Relaxed structures: I4/mcm TiSb2(110) on F-43m BeTe(110)

4 cells of TiSb2(110) on 5 of BeTe(110), with [1-1-1] along [001]; the film is strained by +4.2% and −1.1% in the plane and −0.5% along its normal. The learned potential PET-MAD placed the film on the substrate, for up to three pairs of terminations. DFT then relaxed up to 6 Å on each side of the interface, with the rest of the substrate held and the rest of the film rigid, and the same atoms of each slab alone.

The interface (50 Be, 48 Sb, 50 Te and 24 Ti atoms), relaxed in r2SCAN+rVV10:
172
Lattice="0 5.6448 0 -19.9575 0 0 0 0 46.08" pbc="T T F"
Te -19.952 1.301 6.858
Te -15.961 1.301 6.858
Te -11.969 1.301 6.858
Te -7.978 1.301 6.858
Te -3.986 1.301 6.858
Be -17.957 2.413 7.499
Be -13.965 2.413 7.499
Be -9.974 2.413 7.499
Be -5.982 2.413 7.499
Be -1.99 2.413 7.499
Be -19.955 0.013 8.939
Be -15.964 0.013 8.939
Be -11.972 0.013 8.939
Be -7.981 0.013 8.939
Be -3.989 0.013 8.939
Te -17.959 4.237 9.022
Te -13.968 4.237 9.022
Te -9.976 4.237 9.022
Te -5.985 4.237 9.022
Te -1.993 4.237 9.022
Te -19.956 1.399 10.986
Te -15.964 1.399 10.986
Te -11.973 1.399 10.986
Te -7.981 1.399 10.986
Te -3.99 1.399 10.986
Be -17.96 2.812 11.012
Be -13.968 2.812 11.012
Be -9.977 2.812 11.012
Be -5.985 2.812 11.012
Be -1.994 2.812 11.012
Be -15.966 0 12.983
Be -11.975 0 12.983
Be -7.983 0 12.983
Be -3.991 0 12.983
Be 0 0 12.983
Te -17.962 4.234 12.983
Te -13.97 4.234 12.983
Te -9.979 4.234 12.983
Te -5.987 4.234 12.983
Te -1.996 4.234 12.983
Te -15.966 1.411 14.978
Te -11.975 1.411 14.978
Te -7.983 1.411 14.978
Te -3.991 1.411 14.978
Te 0 1.411 14.978
Be -17.962 2.822 14.978
Be -13.97 2.822 14.978
Be -9.979 2.822 14.978
Be -5.987 2.822 14.978
Be -1.996 2.822 14.978
Be -15.966 0 16.974
Be -11.975 0 16.974
Be -7.983 0 16.974
Be -3.991 0 16.974
Be 0 0 16.974
Te -17.962 4.234 16.974
Te -13.97 4.234 16.974
Te -9.979 4.234 16.974
Te -5.987 4.234 16.974
Te -1.996 4.234 16.974
Te -15.966 1.411 18.97
Te -11.975 1.411 18.97
Te -7.983 1.411 18.97
Te -3.991 1.411 18.97
Te 0 1.411 18.97
Be -17.962 2.822 18.97
Be -13.97 2.822 18.97
Be -9.979 2.822 18.97
Be -5.987 2.822 18.97
Be -1.996 2.822 18.97
Te -9.979 4.28 20.851
Te -6.013 4.284 20.924
Be -15.975 5.578 20.909
Be -4.005 5.635 20.91
Be -11.975 0.021 20.965
Be -7.991 0.033 20.952
Te -13.956 4.236 20.954
Te -2.006 4.216 21.018
Be -0.021 0.007 21.076
Te -17.993 4.173 21.068
Te -4.133 1.458 22.813
Be -9.944 2.844 22.761
Te -15.881 1.323 22.863
Te -11.942 1.48 22.94
Te -7.972 1.478 22.922
Be -13.911 2.795 22.905
Be -6.068 2.901 22.886
Be -2.076 2.761 23.021
Be -17.915 2.649 23.075
Te -0.079 1.329 23.24
Te -9.901 4.638 24.416
Be -4.53 5.636 24.639
Be -15.578 5.526 24.746
Te -13.607 4.138 24.994
Te -6.416 4.073 25.048
Te -2.651 4.236 24.952
Be -11.816 0.276 25.105
Te -17.301 3.849 25.118
Be -7.968 0.399 25.212
Be -0.889 0.241 25.401
Sb -15.044 1.068 26.731
Sb -4.808 1.149 26.682
Sb -19.784 3.769 26.678
Sb -10.024 3.551 26.912
Ti -9.908 0.804 27.463
Ti -7.337 2.366 27.512
Ti -4.826 3.889 27.532
Ti -14.938 3.856 27.558
Ti -12.476 5.213 27.602
Ti -2.341 5.323 27.616
Ti -19.886 1.052 27.685
Ti -17.369 2.518 27.721
Sb -7.346 5.261 28.326
Sb -12.468 2.32 28.383
Sb -2.356 2.479 28.356
Sb -17.401 5.333 28.398
Sb -15.57 2.347 29.928
Sb -5.632 2.318 29.867
Sb -9.133 2.509 29.868
Sb -10.595 5.122 29.891
Sb -0.648 5.136 29.931
Sb -14.149 5.384 29.902
Sb -4.151 5.413 29.882
Sb -19.131 2.602 29.95
Sb -12.355 2.444 31.306
Sb -2.406 2.456 31.31
Sb -7.386 5.248 31.292
Sb -17.357 5.283 31.348
Ti -19.851 1.04 32.236
Ti -9.872 1.04 32.236
Ti -17.355 2.449 32.222
Ti -7.376 2.449 32.222
Ti -14.862 3.862 32.236
Ti -4.883 3.862 32.236
Ti -12.366 5.272 32.222
Ti -2.387 5.272 32.222
Sb -14.861 1.038 33.142
Sb -4.883 1.038 33.142
Sb -19.851 3.861 33.142
Sb -9.872 3.861 33.142
Sb -18.109 0.91 34.58
Sb -8.13 0.91 34.58
Sb -11.61 1.164 34.578
Sb -1.631 1.164 34.578
Sb -13.12 3.732 34.58
Sb -3.141 3.732 34.58
Sb -16.599 3.986 34.578
Sb -6.621 3.986 34.578
Sb -14.859 1.041 36.074
Sb -4.88 1.041 36.074
Sb -19.849 3.863 36.074
Sb -9.87 3.863 36.074
Ti -19.849 1.036 36.899
Ti -9.87 1.036 36.899
Ti -17.357 2.456 36.915
Ti -7.379 2.456 36.915
Ti -14.859 3.858 36.899
Ti -4.88 3.858 36.899
Ti -12.368 5.278 36.915
Ti -2.389 5.278 36.915
Sb -12.335 2.464 37.945
Sb -2.356 2.464 37.945
Sb -17.324 5.286 37.945
Sb -7.346 5.286 37.945
Sb -15.642 2.37 39.249
Sb -5.663 2.37 39.249
Sb -19.081 2.542 39.248
Sb -9.102 2.542 39.248
Sb -10.652 5.193 39.249
Sb -0.673 5.193 39.249
Sb -14.091 5.364 39.248
Sb -4.113 5.364 39.248

The strained slab of I4/mcm TiSb2(110) alone (48 Sb and 24 Ti atoms), relaxed in r2SCAN+rVV10:
72
Lattice="0 5.6448 0 -19.9575 0 0 0 0 25.92" pbc="T T F"
Sb -14.903 1.026 6.542
Sb -4.925 1.026 6.542
Sb -19.893 3.849 6.542
Sb -9.914 3.849 6.542
Ti -19.896 1.024 7.604
Ti -9.918 1.024 7.604
Ti -14.907 3.846 7.604
Ti -4.928 3.846 7.604
Ti -17.402 2.435 7.709
Sb -12.41 2.437 7.741
Ti -7.423 2.435 7.709
Sb -2.431 2.437 7.741
Sb -17.399 5.259 7.741
Ti -12.413 5.258 7.709
Sb -7.42 5.259 7.741
Ti -2.434 5.258 7.709
Sb -15.613 2.308 9.924
Sb -5.634 2.308 9.924
Sb -19.194 2.563 9.924
Sb -9.216 2.563 9.924
Sb -10.623 5.13 9.924
Sb -0.644 5.13 9.924
Sb -14.205 5.386 9.924
Sb -4.226 5.386 9.924
Sb -12.419 2.433 11.407
Sb -2.44 2.433 11.407
Sb -17.408 5.255 11.407
Sb -7.43 5.255 11.407
Ti -17.404 2.434 12.237
Ti -7.425 2.434 12.237
Ti -12.414 5.257 12.237
Ti -2.435 5.257 12.237
Ti -19.899 1.025 12.252
Ti -9.921 1.025 12.252
Ti -14.91 3.847 12.252
Ti -4.931 3.847 12.252
Sb -14.91 1.023 13.157
Sb -4.931 1.023 13.157
Sb -19.899 3.846 13.157
Sb -9.92 3.846 13.157
Sb -18.157 0.895 14.596
Sb -8.178 0.895 14.596
Sb -11.658 1.149 14.594
Sb -1.68 1.149 14.594
Sb -13.168 3.717 14.596
Sb -3.189 3.717 14.596
Sb -16.648 3.971 14.594
Sb -6.669 3.971 14.594
Sb -14.907 1.026 16.089
Sb -4.929 1.026 16.089
Sb -19.897 3.848 16.089
Sb -9.918 3.848 16.089
Ti -19.897 1.021 16.914
Ti -9.918 1.021 16.914
Ti -17.406 2.441 16.93
Ti -7.427 2.441 16.93
Ti -14.908 3.843 16.914
Ti -4.929 3.843 16.914
Ti -12.416 5.263 16.93
Ti -2.437 5.263 16.93
Sb -12.383 2.449 17.96
Sb -2.405 2.449 17.96
Sb -17.373 5.271 17.96
Sb -7.394 5.271 17.96
Sb -15.69 2.355 19.264
Sb -5.711 2.355 19.264
Sb -19.129 2.527 19.263
Sb -9.15 2.527 19.263
Sb -10.7 5.178 19.264
Sb -0.722 5.178 19.264
Sb -14.14 5.349 19.263
Sb -4.161 5.349 19.263

The interface (50 Be, 48 Sb, 50 Te and 24 Ti atoms), relaxed in r2SCAN+rVV10:
172
Lattice="0 5.6448 0 -19.9575 0 0 0 0 48" pbc="T T F"
Te -19.952 1.301 7.421
Te -15.961 1.301 7.421
Te -11.969 1.301 7.421
Te -7.978 1.301 7.421
Te -3.986 1.301 7.421
Be -17.957 2.413 8.062
Be -13.965 2.413 8.062
Be -9.974 2.413 8.062
Be -5.982 2.413 8.062
Be -1.99 2.413 8.062
Be -19.955 0.013 9.502
Be -15.964 0.013 9.502
Be -11.972 0.013 9.502
Be -7.981 0.013 9.502
Be -3.989 0.013 9.502
Te -17.959 4.237 9.585
Te -13.968 4.237 9.585
Te -9.976 4.237 9.585
Te -5.985 4.237 9.585
Te -1.993 4.237 9.585
Te -19.956 1.399 11.549
Te -15.964 1.399 11.549
Te -11.973 1.399 11.549
Te -7.981 1.399 11.549
Te -3.99 1.399 11.549
Be -17.96 2.812 11.575
Be -13.968 2.812 11.575
Be -9.977 2.812 11.575
Be -5.985 2.812 11.575
Be -1.994 2.812 11.575
Be -15.966 0 13.546
Be -11.975 0 13.546
Be -7.983 0 13.546
Be -3.991 0 13.546
Be 0 0 13.546
Te -17.962 4.234 13.546
Te -13.97 4.234 13.546
Te -9.979 4.234 13.546
Te -5.987 4.234 13.546
Te -1.996 4.234 13.546
Te -15.966 1.411 15.541
Te -11.975 1.411 15.541
Te -7.983 1.411 15.541
Te -3.991 1.411 15.541
Te 0 1.411 15.541
Be -17.962 2.822 15.541
Be -13.97 2.822 15.541
Be -9.979 2.822 15.541
Be -5.987 2.822 15.541
Be -1.996 2.822 15.541
Be -15.966 0 17.537
Be -11.975 0 17.537
Be -7.983 0 17.537
Be -3.991 0 17.537
Be 0 0 17.537
Te -17.962 4.234 17.537
Te -13.97 4.234 17.537
Te -9.979 4.234 17.537
Te -5.987 4.234 17.537
Te -1.996 4.234 17.537
Te -15.966 1.411 19.533
Te -11.975 1.411 19.533
Te -7.983 1.411 19.533
Te -3.991 1.411 19.533
Te 0 1.411 19.533
Be -17.962 2.822 19.533
Be -13.97 2.822 19.533
Be -9.979 2.822 19.533
Be -5.987 2.822 19.533
Be -1.996 2.822 19.533
Te -17.963 4.246 21.512
Te -9.998 4.232 21.519
Te -6.011 4.231 21.477
Te -1.991 4.233 21.493
Be -19.95 5.642 21.525
Be -8.018 5.626 21.509
Be -3.997 5.598 21.46
Be -15.963 0.028 21.575
Be -11.99 0.024 21.575
Te -13.976 4.236 21.568
Te -4.006 1.423 23.41
Be -6.042 2.716 23.361
Be -1.99 2.766 23.421
Te -8.011 1.359 23.514
Te -0.024 1.394 23.529
Be -9.962 2.832 23.508
Be -18.017 2.851 23.499
Te -11.952 1.445 23.6
Te -16.002 1.466 23.595
Be -13.966 2.863 23.627
Be -4.045 5.383 25.025
Te -5.999 4.147 25.291
Te -2.055 4.223 25.368
Te -18.122 4.136 25.507
Te -13.959 4.435 25.533
Be -16.189 5.608 25.51
Be -11.757 5.597 25.544
Be -7.977 5.554 25.484
Be -0.068 5.62 25.521
Te -9.881 4.066 25.563
Sb -7.596 0.623 27.925
Sb -16.817 0.719 27.939
Sb -11.162 0.719 27.939
Sb -0.494 0.781 27.909
Sb -2.211 3.128 28.151
Sb -12.526 3.289 28.163
Sb -15.884 3.543 28.2
Sb -6.03 3.826 28.264
Sb -4.12 0.629 29.212
Sb -14.166 0.68 29.434
Sb -18.865 3.479 29.425
Sb -9.308 3.475 29.446
Ti -9.232 0.644 30.235
Ti -1.541 4.895 30.225
Ti -18.994 0.676 30.279
Ti -6.713 2.051 30.28
Ti -4.111 3.473 30.3
Ti -14.142 3.457 30.444
Ti -11.677 4.906 30.361
Ti -16.58 2.04 30.507
Sb -1.594 2.069 31.125
Sb -11.667 2.079 31.191
Sb -16.583 4.873 31.227
Sb -6.671 4.886 31.154
Sb -4.87 1.928 32.64
Sb -3.393 5.018 32.635
Sb -18.415 2.169 32.709
Sb -8.405 2.194 32.673
Sb -19.858 4.748 32.667
Sb -9.865 4.771 32.679
Sb -13.372 5.027 32.733
Sb -14.829 1.919 32.758
Sb -11.626 2.059 34.114
Sb -1.647 2.059 34.114
Sb -16.615 4.882 34.114
Sb -6.636 4.882 34.114
Ti -19.109 0.651 35.031
Ti -9.13 0.651 35.031
Ti -16.613 2.061 35.017
Ti -6.635 2.061 35.017
Ti -14.12 3.473 35.031
Ti -4.141 3.473 35.031
Ti -11.624 4.883 35.017
Ti -1.645 4.883 35.017
Sb -14.117 0.651 35.953
Sb -4.138 0.651 35.953
Sb -19.107 3.474 35.953
Sb -9.128 3.474 35.953
Sb -17.34 0.506 37.332
Sb -7.361 0.506 37.332
Sb -10.891 0.798 37.33
Sb -0.912 0.798 37.33
Sb -12.351 3.329 37.332
Sb -2.372 3.329 37.332
Sb -15.88 3.62 37.33
Sb -5.901 3.62 37.33
Sb -14.11 0.654 39.172
Sb -4.132 0.654 39.172
Sb -19.1 3.477 39.172
Sb -9.121 3.477 39.172
Ti -19.106 0.653 39.559
Ti -9.128 0.653 39.559
Ti -16.608 2.064 39.59
Ti -6.629 2.064 39.59
Ti -14.117 3.476 39.559
Ti -4.138 3.476 39.559
Ti -11.618 4.886 39.59
Ti -1.64 4.886 39.59
Sb -11.615 2.067 40.613
Sb -1.636 2.067 40.613
Sb -16.604 4.889 40.613
Sb -6.626 4.889 40.613

The strained slab of I4/mcm TiSb2(110) alone (48 Sb and 24 Ti atoms), relaxed in r2SCAN+rVV10:
72
Lattice="0 5.6448 0 -19.9575 0 0 0 0 25.6" pbc="T T F"
Sb -17.454 0.584 6.463
Sb -7.478 0.583 6.463
Sb -10.898 0.692 6.47
Sb -0.922 0.691 6.47
Sb -12.466 3.406 6.463
Sb -2.489 3.406 6.463
Sb -15.889 3.514 6.47
Sb -5.91 3.513 6.47
Sb -13.99 0.725 7.872
Sb -4.01 0.724 7.872
Sb -18.979 3.546 7.873
Sb -9 3.547 7.873
Ti -19.127 0.681 8.845
Ti -9.149 0.681 8.846
Ti -14.138 3.504 8.846
Ti -4.159 3.504 8.846
Ti -16.609 2.048 8.869
Ti -6.631 2.048 8.869
Ti -11.62 4.871 8.869
Ti -1.641 4.871 8.869
Sb -11.632 2.066 9.623
Sb -1.653 2.067 9.623
Sb -16.621 4.889 9.623
Sb -6.642 4.889 9.623
Sb -14.868 1.926 11.178
Sb -4.889 1.926 11.178
Sb -18.395 2.19 11.182
Sb -8.416 2.19 11.183
Sb -19.857 4.748 11.178
Sb -9.878 4.748 11.178
Sb -13.406 5.013 11.182
Sb -3.427 5.013 11.182
Sb -11.646 2.051 12.599
Sb -1.667 2.051 12.599
Sb -16.636 4.873 12.599
Sb -6.657 4.873 12.599
Ti -19.13 0.642 13.516
Ti -9.151 0.642 13.516
Ti -16.634 2.052 13.502
Ti -6.655 2.052 13.502
Ti -14.14 3.465 13.516
Ti -4.162 3.465 13.516
Ti -11.645 4.874 13.502
Ti -1.666 4.874 13.502
Sb -14.138 0.642 14.438
Sb -4.159 0.642 14.438
Sb -19.127 3.465 14.438
Sb -9.148 3.465 14.438
Sb -17.361 0.498 15.817
Sb -7.382 0.498 15.817
Sb -10.911 0.789 15.814
Sb -0.933 0.789 15.814
Sb -12.371 3.32 15.817
Sb -2.393 3.32 15.817
Sb -15.901 3.611 15.814
Sb -5.922 3.611 15.814
Sb -14.131 0.646 17.656
Sb -4.152 0.646 17.656
Sb -19.12 3.468 17.656
Sb -9.142 3.468 17.656
Ti -19.127 0.644 18.044
Ti -9.148 0.644 18.044
Ti -14.138 3.467 18.044
Ti -4.159 3.467 18.044
Ti -16.628 2.055 18.075
Ti -6.65 2.055 18.075
Ti -11.639 4.878 18.075
Ti -1.66 4.878 18.075
Sb -11.636 2.058 19.098
Sb -1.657 2.058 19.098
Sb -16.625 4.88 19.098
Sb -6.646 4.88 19.098
